Relaxed crystal structures

Dy (Im-3m), no spin, relaxed in r2SCAN:
{"group": "Im-3m", "cell": {"a": 3.998}, "sites": [["Dy", "2a", 0, 0, 0]]}

DyFeSi (P4/nmm), relaxed in PBEsol:
{"group": "P4/nmm", "origin": 2, "cell": {"a": 3.983, "c": 6.427}, "sites": [["Dy", "2c", 0.25, 0.25, 0.684], ["Fe", "2a", 0.75, 0.25, 0], ["Si", "2c", 0.25, 0.25, 0.1792]]}

DyRuSi (P4/nmm), relaxed in r2SCAN:
{"group": "P4/nmm", "origin": 2, "cell": {"a": 4.202, "c": 6.464}, "sites": [["Dy", "2c", 0.25, 0.25, 0.6822], ["Ru", "2a", 0.75, 0.25, 0], ["Si", "2c", 0.25, 0.25, 0.1888]]}

DyRuSi (Pnma), relaxed in r2SCAN:
{"group": "Pnma", "cell": {"a": 6.981, "b": 4.338, "c": 7.013}, "sites": [["Dy", "4c", -0.0165, 0.25, 0.6866], ["Ru", "4c", 0.1519, 0.25, 0.0674], ["Si", "4c", 0.3059, 0.25, 0.3936]]}

LaDyRu2Si2 (P4/nmm), relaxed in r2SCAN:
{"group": "P4/nmm", "origin": 2, "cell": {"a": 4.225, "c": 13.769}, "sites": [["La", "2c", 0.25, 0.25, 0.1039], ["Dy", "2c", 0.25, 0.25, 0.583], ["Ru", "4f", 0.75, 0.25, 0.2685], ["Si", "2c", 0.25, 0.25, 0.8178], ["Si", "2c", 0.25, 0.25, 0.355]]}

CaDySi2 (Pmmn), relaxed in r2SCAN:
{"group": "Pmmn", "origin": 2, "cell": {"a": 4.368, "b": 3.839, "c": 10.712}, "sites": [["Ca", "2a", 0.25, 0.25, 0.1113], ["Dy", "2b", 0.25, 0.75, 0.3928], ["Si", "2a", 0.25, 0.25, 0.8117], ["Si", "2b", 0.25, 0.75, 0.6681]]}

Ca2DySi3 (Cmcm), relaxed in r2SCAN:
{"group": "Cmcm", "cell": {"a": 4.442, "b": 31.971, "c": 3.848}, "sites": [["Dy", "4c", 0, 0.0455, 0.25], ["Ca", "4c", 0, 0.3808, 0.25], ["Ca", "4c", 0, 0.7125, 0.25], ["Si", "4c", 0, 0.4755, 0.25], ["Si", "4c", 0, 0.1417, 0.25], ["Si", "4c", 0, 0.8116, 0.25]]}

Ca2DySi3 (Pnma), relaxed in r2SCAN:
{"group": "Pnma", "cell": {"a": 24.754, "b": 3.855, "c": 5.741}, "sites": [["Ca", "4c", 0.063, 0.25, 0.1113], ["Ca", "4c", 0.3908, 0.25, 0.1089], ["Dy", "4c", 0.7268, 0.25, 0.1127], ["Si", "4c", 0.0113, 0.25, 0.6156], ["Si", "4c", 0.3417, 0.25, 0.6142], ["Si", "4c", 0.683, 0.25, 0.6301]]}
